Relaxed surfaces of MgLiN8Sc5V2 (P2/m)

Miller indices refer to the conventional cell with roughly a = 5.5 Å, b = 3.1 Å, c = 20.7 Å, beta = 90.1°. A slab's termination, or an adsorbate's site, needn't be the most stable one. Unless it was free, the lattice is the bulk crystal's, which may come from another functional.

A (001) slab (4 Li, 4 Mg, 32 N, 20 Sc and 8 V atoms, net moment 0.9 μB), relaxed in r2SCAN:
68
Lattice="5.4131 0 0 -0.0125 6.3203 0 0 0 34.3225" pbc="T T F"
Mg 4.509 0.009 7.409
Mg 4.502 3.163 7.412
Li 1.751 1.593 7.53
Li 1.746 4.745 7.525
N 3.587 1.586 8.336
N 3.581 4.747 8.332
N 0.865 0.007 8.412
N 0.86 3.167 8.413
Sc 2.652 0.015 9.57
Sc 2.649 3.179 9.586
Sc 5.392 4.739 9.643
Sc 5.399 1.578 9.658
N 4.46 0.003 10.975
N 1.802 1.585 10.955
N 4.47 3.173 10.964
N 1.776 4.754 10.961
V 3.504 1.644 12.086
V 0.821 3.123 12.117
V 3.54 4.806 12.085
V 0.853 6.281 12.116
N 2.598 0.022 13.269
N 5.323 1.589 13.262
N 2.607 3.168 13.26
N 5.302 4.736 13.267
Sc 4.419 0.016 14.542
Sc 1.711 1.581 14.566
Sc 4.415 3.175 14.557
Sc 1.703 4.74 14.553
N 0.806 0.008 15.858
N 3.509 1.588 15.858
N 0.8 3.168 15.858
N 3.503 4.748 15.856
Sc 2.61 0.008 17.161
Sc 5.314 1.585 17.163
Sc 2.604 3.168 17.161
Sc 5.307 4.75 17.159
N 4.414 0.008 18.464
N 1.705 1.588 18.467
N 4.408 3.168 18.465
N 1.698 4.747 18.465
Sc 0.801 0 19.78
Sc 3.504 1.596 19.77
Sc 0.792 3.161 19.766
Sc 3.497 4.755 19.756
N 5.319 1.6 21.055
N 2.601 3.168 21.063
N 5.298 4.747 21.061
N 2.61 6.314 21.054
V 4.355 0.055 22.206
V 1.668 1.53 22.237
V 4.387 3.213 22.206
V 1.704 4.692 22.237
N 0.76 0.012 23.348
N 3.432 1.582 23.362
N 0.737 3.163 23.359
N 3.406 4.751 23.367
Sc 5.229 1.597 24.68
Sc 2.558 3.157 24.737
Sc 5.222 4.758 24.664
Sc 2.568 0.001 24.753
N 4.355 0.008 25.911
N 4.348 3.169 25.909
N 1.627 1.589 25.99
N 1.62 4.75 25.986
Li 3.462 1.59 26.798
Li 3.456 4.743 26.793
Mg 0.711 0.007 26.914
Mg 0.706 3.172 26.91
